Relaxed structures from a DFT study of AlH3(N(CH3)3) adsorbed on Ru(0001)

They can include metastable forms and reference structures, such as a clean host or a free molecule. Learned potentials proposed many of the starting structures, and made any amorphous part.

A slab (AlC3H12NRu64), relaxed in rev-vdW-DF2 with the first 32 atoms held:
81
Lattice="10.8425 0 0 -5.4212 9.3898 0 0 0 25" pbc="T T F"
Ru 0 1.565 6
Ru 2.711 1.565 6
Ru 5.421 1.565 6
Ru 8.132 1.565 6
Ru -1.355 3.912 6
Ru 1.355 3.912 6
Ru 4.066 3.912 6
Ru 6.777 3.912 6
Ru -2.711 6.26 6
Ru 0 6.26 6
Ru 2.711 6.26 6
Ru 5.421 6.26 6
Ru -4.066 8.607 6
Ru -1.355 8.607 6
Ru 1.355 8.607 6
Ru 4.066 8.607 6
Ru 1.355 0.783 8.138
Ru 4.066 0.783 8.138
Ru 6.777 0.783 8.138
Ru 9.487 0.783 8.138
Ru 0 3.13 8.138
Ru 2.711 3.13 8.138
Ru 5.421 3.13 8.138
Ru 8.132 3.13 8.138
Ru -1.355 5.477 8.138
Ru 1.355 5.477 8.138
Ru 4.066 5.477 8.138
Ru 6.777 5.477 8.138
Ru -2.711 7.825 8.138
Ru 0 7.825 8.138
Ru 2.711 7.825 8.138
Ru 5.421 7.825 8.138
Ru 0.017 1.561 10.259
Ru 2.718 1.561 10.276
Ru 5.429 1.561 10.277
Ru 8.13 1.561 10.259
Ru -1.348 3.904 10.262
Ru 1.357 3.912 10.281
Ru 4.073 3.908 10.276
Ru 6.788 3.911 10.282
Ru 2.723 6.248 10.26
Ru 5.422 6.249 10.261
Ru -2.707 6.258 10.262
Ru 0.011 6.258 10.262
Ru -4.056 8.612 10.261
Ru -1.348 8.598 10.282
Ru 1.358 8.611 10.26
Ru 4.072 8.604 10.259
Ru 1.394 0.802 12.329
Ru 4.069 0.773 12.333
Ru 6.749 0.798 12.329
Ru 0.018 3.148 12.329
Ru 2.71 3.13 12.333
Ru 5.431 3.132 12.333
Ru 8.123 3.146 12.328
Ru 4.068 5.434 12.33
Ru -1.353 5.476 12.331
Ru 1.348 5.454 12.33
Ru 6.789 5.455 12.328
Ru -2.685 7.826 12.328
Ru -0.018 7.825 12.329
Ru 9.493 0.884 12.393
Ru 2.627 7.77 12.395
Ru 5.512 7.773 12.388
H 9.489 1.078 14.091
H 2.463 7.676 14.095
H 5.685 7.67 14.084
Al 4.074 8.606 14.173
N 4.097 8.611 16.173
H -4.634 8.809 16.243
H 8.293 0.949 16.282
H -0.113 0.961 16.251
H 3.215 6.684 16.286
H 5.001 6.694 16.265
H 1.987 8.788 16.298
C 5.32 9.322 16.635
C 4.11 7.203 16.656
C 2.88 9.311 16.666
H 5.349 9.334 17.737
H 4.124 7.188 17.758
H 2.879 9.323 17.768

A slab (AlC3H12NRu64), relaxed in rev-vdW-DF2 with the first 32 atoms held:
81
Lattice="10.8425 0 0 -5.4212 9.3898 0 0 0 25" pbc="T T F"
Ru 0 1.565 6
Ru 2.711 1.565 6
Ru 5.421 1.565 6
Ru 8.132 1.565 6
Ru -1.355 3.912 6
Ru 1.355 3.912 6
Ru 4.066 3.912 6
Ru 6.777 3.912 6
Ru -2.711 6.26 6
Ru 0 6.26 6
Ru 2.711 6.26 6
Ru 5.421 6.26 6
Ru -4.066 8.607 6
Ru -1.355 8.607 6
Ru 1.355 8.607 6
Ru 4.066 8.607 6
Ru 1.355 0.783 8.138
Ru 4.066 0.783 8.138
Ru 6.777 0.783 8.138
Ru 9.487 0.783 8.138
Ru 0 3.13 8.138
Ru 2.711 3.13 8.138
Ru 5.421 3.13 8.138
Ru 8.132 3.13 8.138
Ru -1.355 5.477 8.138
Ru 1.355 5.477 8.138
Ru 4.066 5.477 8.138
Ru 6.777 5.477 8.138
Ru -2.711 7.825 8.138
Ru 0 7.825 8.138
Ru 2.711 7.825 8.138
Ru 5.421 7.825 8.138
Ru 6.782 3.893 10.247
Ru -1.336 8.612 10.247
Ru 4.057 8.612 10.245
Ru 0.013 1.553 10.271
Ru 2.712 1.553 10.269
Ru 5.423 1.564 10.281
Ru 8.144 1.565 10.281
Ru -1.351 3.918 10.271
Ru 1.362 3.909 10.27
Ru 4.077 3.917 10.269
Ru -2.697 6.252 10.261
Ru -0.003 6.254 10.271
Ru 2.727 6.255 10.271
Ru 5.422 6.252 10.262
Ru -4.059 8.611 10.262
Ru 1.362 8.597 10.281
Ru 1.362 0.824 12.337
Ru 4.078 0.805 12.329
Ru 6.782 0.779 12.332
Ru 9.481 0.801 12.327
Ru -0.002 3.126 12.332
Ru 2.717 3.126 12.332
Ru 5.408 3.108 12.329
Ru 8.15 3.112 12.326
Ru -1.314 5.454 12.336
Ru 1.358 5.481 12.332
Ru 4.033 5.451 12.337
Ru 0.025 7.819 12.326
Ru 2.691 7.821 12.327
Ru 6.78 5.392 12.386
Ru -2.635 7.864 12.386
Ru 5.353 7.865 12.38
H 6.786 5.199 14.093
H -2.461 7.952 14.092
H 5.175 7.967 14.082
Al -4.068 7.044 14.193
N 6.744 7.067 16.188
H -4.976 8.998 16.244
H -2.898 5.324 16.33
H 5.506 5.346 16.284
H -1.991 6.862 16.322
H 4.63 6.903 16.256
H -3.19 8.984 16.276
C -4.094 8.483 16.648
C -2.892 6.359 16.697
C 5.509 6.379 16.655
H -4.113 8.517 17.75
H -2.894 6.366 17.799
H 5.477 6.381 17.757
